Relaxed structures: R-3 CaSnF6(11-20) on 6H SiC(10-10)

2 cells of CaSnF6(11-20) on 2 of SiC(10-10), with [1-10-1] along [1-210]; the film is strained by +4.5% and −2.5% in the plane and −2.4% along its normal. The learned potential PET-MAD placed the film on the substrate, for up to three pairs of terminations. DFT then relaxed up to 6 Å on each side of the interface, with the rest of the substrate held and the rest of the film rigid, and the same atoms of each slab alone.

The interface (C84Ca14F84Si84Sn14), relaxed in r2SCAN+rVV10:
280
Lattice="-6.1485 0 0 -3.0743 -15.0858 0 0 0 51.2" pbc="T T F"
Si -6.157 -2.299 6.559
Si -3.083 -2.299 6.559
C -4.618 -3.287 7.134
C -1.543 -3.287 7.134
Si -4.619 -5.105 7.38
Si -1.544 -5.105 7.38
C -7.687 -9.13 7.881
C -4.613 -9.13 7.881
C -6.155 -5.978 7.853
C -3.081 -5.978 7.853
Si -6.147 -15.07 8.088
Si -3.073 -15.07 8.088
C -6.15 -13.272 8.086
C -3.076 -13.272 8.086
Si -6.151 -8.078 8.109
Si -3.077 -8.078 8.109
Si -7.688 -12.504 8.691
Si -4.613 -12.504 8.691
C -7.687 -10.386 8.802
C -4.613 -10.386 8.802
C -4.61 -0.69 8.915
C -1.536 -0.69 8.915
Si -4.612 -2.561 8.973
Si -1.537 -2.561 8.973
Si -6.149 -5.09 9.85
Si -3.075 -5.09 9.85
C -6.148 -3.205 9.814
C -3.074 -3.205 9.814
Si -6.15 -10.034 9.889
Si -3.075 -10.034 9.889
C -6.148 -8.171 9.966
C -3.074 -8.171 9.966
C -7.685 -13.123 10.642
C -4.611 -13.123 10.642
Si -7.685 -15.025 10.687
Si -4.61 -15.025 10.687
C -4.612 -5.673 10.703
C -1.537 -5.673 10.703
Si -7.686 -7.56 10.763
Si -4.612 -7.56 10.763
Si -6.149 -12.573 11.568
Si -3.074 -12.573 11.568
C -6.149 -10.698 11.623
C -3.074 -10.698 11.623
Si -6.149 -2.501 11.614
Si -3.075 -2.501 11.614
C -6.148 -0.611 11.577
C -3.073 -0.611 11.577
Si -7.686 -10.055 12.497
Si -4.611 -10.055 12.497
C -7.686 -8.17 12.497
C -4.611 -8.17 12.497
Si -4.611 -5.024 12.497
Si -1.537 -5.024 12.497
C -4.611 -3.138 12.497
C -1.537 -3.138 12.497
Si -6.148 -15.082 13.385
Si -3.074 -15.082 13.385
C -6.149 -13.191 13.385
C -3.074 -13.191 13.385
Si -6.148 -7.539 13.385
Si -3.074 -7.539 13.385
C -6.148 -5.648 13.385
C -3.074 -5.648 13.385
Si -7.686 -12.566 14.272
Si -4.611 -12.566 14.272
C -7.686 -10.681 14.272
C -4.611 -10.681 14.272
Si -4.611 -2.512 14.272
Si -1.537 -2.512 14.272
C -4.611 -0.627 14.272
C -1.537 -0.627 14.272
Si -6.148 -10.055 15.16
Si -3.074 -10.055 15.16
C -6.148 -8.17 15.16
C -3.074 -8.17 15.16
Si -6.148 -5.024 15.16
Si -3.074 -5.024 15.16
C -6.148 -3.138 15.16
C -3.074 -3.138 15.16
Si -7.686 -15.082 16.047
Si -4.611 -15.082 16.047
C -7.686 -13.191 16.047
C -4.611 -13.191 16.047
Si -4.611 -7.539 16.047
Si -1.537 -7.539 16.047
C -4.611 -5.648 16.047
C -1.537 -5.648 16.047
Si -6.149 -12.566 16.934
Si -3.074 -12.566 16.934
C -6.148 -10.681 16.934
C -3.074 -10.681 16.934
Si -6.148 -2.512 16.934
Si -3.074 -2.512 16.934
C -6.148 -0.627 16.934
C -3.074 -0.627 16.934
Si -7.686 -10.055 17.822
Si -4.611 -10.055 17.822
C -7.686 -8.17 17.822
C -4.611 -8.17 17.822
Si -4.611 -5.024 17.822
Si -1.537 -5.024 17.822
C -4.611 -3.138 17.822
C -1.537 -3.138 17.822
Si -6.148 -15.082 18.709
Si -3.074 -15.082 18.709
C -6.149 -13.191 18.709
C -3.074 -13.191 18.709
Si -6.148 -7.539 18.709
Si -3.074 -7.539 18.709
C -6.148 -5.648 18.709
C -3.074 -5.648 18.709
Si -7.686 -12.566 19.597
Si -4.611 -12.566 19.597
C -7.686 -10.681 19.597
C -4.611 -10.681 19.597
Si -4.611 -2.512 19.597
Si -1.537 -2.512 19.597
C -4.611 -0.627 19.597
C -1.537 -0.627 19.597
Si -6.149 -10.077 20.489
Si -3.075 -10.077 20.488
C -6.149 -8.18 20.492
C -3.075 -8.181 20.487
Si -6.149 -5.025 20.538
Si -3.075 -5.025 20.537
C -6.149 -3.144 20.545
C -3.075 -3.144 20.544
Si -7.688 -15.033 21.299
Si -4.613 -15.032 21.299
C -7.692 -13.175 21.356
C -4.613 -13.175 21.357
Si -7.689 -7.579 21.395
Si -4.611 -7.58 21.395
C -4.612 -5.644 21.436
C -1.539 -5.644 21.434
C -6.151 -0.525 22.093
C -3.076 -0.527 22.091
Si -6.154 -12.634 22.251
Si -3.078 -12.628 22.261
C -6.152 -10.763 22.26
C -3.078 -10.757 22.256
Si -6.152 -2.386 22.304
Si -3.075 -2.386 22.303
Si -7.682 -10.151 23.129
Si -4.622 -10.15 23.13
C -7.695 -8.294 23.131
C -4.608 -8.293 23.132
Si -4.611 -5.512 23.326
Si -1.542 -5.505 23.324
C -4.613 -2.386 23.364
C -1.54 -2.389 23.366
Si -6.154 -0.207 23.936
Si -3.076 -0.204 23.932
C -6.158 -13.332 24.057
C -3.082 -13.339 24.094
Si -6.152 -7.792 24.109
Si -3.077 -7.784 24.118
C -6.153 -5.939 24.082
C -3.076 -5.932 24.094
C -4.614 -1.24 24.197
C -1.541 -1.241 24.206
Si -7.683 -12.638 24.9
Si -4.632 -12.635 24.884
C -7.697 -10.754 24.944
C -4.614 -10.753 24.951
Si -3.079 -9.826 25.503
Si -6.159 -9.788 25.682
F -7.619 -13.262 26.395
F -4.724 -13.279 26.381
F -3.073 -9.62 27.157
F -1.594 -3.545 27.395
F -2.324 -6.798 27.472
F -5.789 -5.65 27.797
Sn -1.445 -5.267 28.348
Sn -3.339 -12.632 28.461
F -3.567 -14.749 28.567
Ca -0.722 -1.832 28.639
F -6.599 -9.579 29.113
Ca -2.441 -8.471 29.057
F -4.758 -2.263 29.084
F -3.185 -4.926 29.217
F -5.238 -12.541 29.252
F -7.254 -6.699 29.747
F -6.636 -4.109 29.722
F -4.617 -7.656 29.921
F -3.824 -10.041 30.024
F -6.847 -15.072 30.055
F -2.242 -2.179 30.169
F -8.518 -12.712 30.293
Ca -4.943 -5.49 30.562
Sn -5.542 -9.306 30.76
Sn -4.035 -1.75 30.857
Ca -6.456 -13.089 30.965
F -7.394 -8.735 31.44
F -5.895 -1.317 31.399
F -5.981 -11.01 31.634
F -4.364 -3.549 31.551
F -4.459 -13.75 31.831
F -2.984 -6.103 31.808
F -4.585 -8.689 32.371
F -6.31 -6.045 32.366
F -3.066 -11.274 32.512
F -1.549 -3.727 32.499
F -3.12 -1.15 32.482
F -7.795 -13.75 32.646
Sn -3.361 -13.041 33.303
Ca -2.591 -9.27 33.304
Sn -1.824 -5.498 33.303
Ca -1.054 -1.727 33.304
F -3.677 -14.798 34.134
F -5.063 -12.461 34.13
F -2.14 -7.255 34.134
F -3.525 -4.918 34.13
F -6.755 -9.845 34.279
F -5.218 -2.302 34.279
F -8.418 -12.469 34.854
F -6.881 -4.926 34.854
F -6.886 -15.056 34.998
F -3.967 -9.853 35
F -5.348 -7.513 34.998
F -2.43 -2.31 35
Ca -6.434 -13.041 35.831
Sn -5.667 -9.27 35.83
Ca -4.896 -5.498 35.831
Sn -4.13 -1.727 35.83
F -5.983 -11.027 36.661
F -7.368 -8.69 36.657
F -4.446 -3.484 36.661
F -5.831 -1.147 36.657
F -4.449 -13.616 36.806
F -2.912 -6.074 36.806
F -4.575 -8.698 37.381
F -3.038 -1.155 37.381
F -7.81 -13.624 37.528
F -3.043 -11.284 37.525
F -6.273 -6.082 37.528
F -1.506 -3.741 37.525
Sn -3.361 -13.041 38.357
Ca -2.591 -9.27 38.358
Sn -1.824 -5.498 38.357
Ca -1.054 -1.727 38.358
F -3.677 -14.798 39.188
F -5.063 -12.461 39.184
F -2.14 -7.255 39.188
F -3.525 -4.918 39.184
F -6.808 -9.787 39.457
F -5.271 -2.244 39.457
F -8.403 -12.408 39.867
F -6.866 -4.865 39.867
F -4.017 -9.736 40.035
F -2.48 -2.193 40.035
F -6.962 -14.957 40.169
F -5.425 -7.414 40.169
Ca -6.454 -12.931 40.941
Ca -4.917 -5.388 40.941
Sn -5.665 -9.19 40.956
Sn -4.128 -1.647 40.956
F -6.029 -10.926 41.797
F -4.491 -3.383 41.797
F -4.491 -13.535 41.866
F -7.309 -8.622 41.914
F -2.954 -5.992 41.866
F -5.772 -1.079 41.914
F -3.255 -11.092 42.233
F -1.718 -3.549 42.233
F -4.575 -8.63 42.535
F -3.038 -1.087 42.535
F -7.862 -13.328 42.666
F -6.325 -5.785 42.666
Sn -3.457 -12.744 43.385
Ca -2.621 -9.285 43.419
Sn -1.92 -5.201 43.385
Ca -1.084 -1.742 43.419
F -3.596 -14.603 44.184
F -5.093 -12.212 44.233
F -2.058 -7.06 44.184
F -3.556 -4.669 44.233
F -2.525 -11.379 44.574
F -0.988 -3.836 44.574
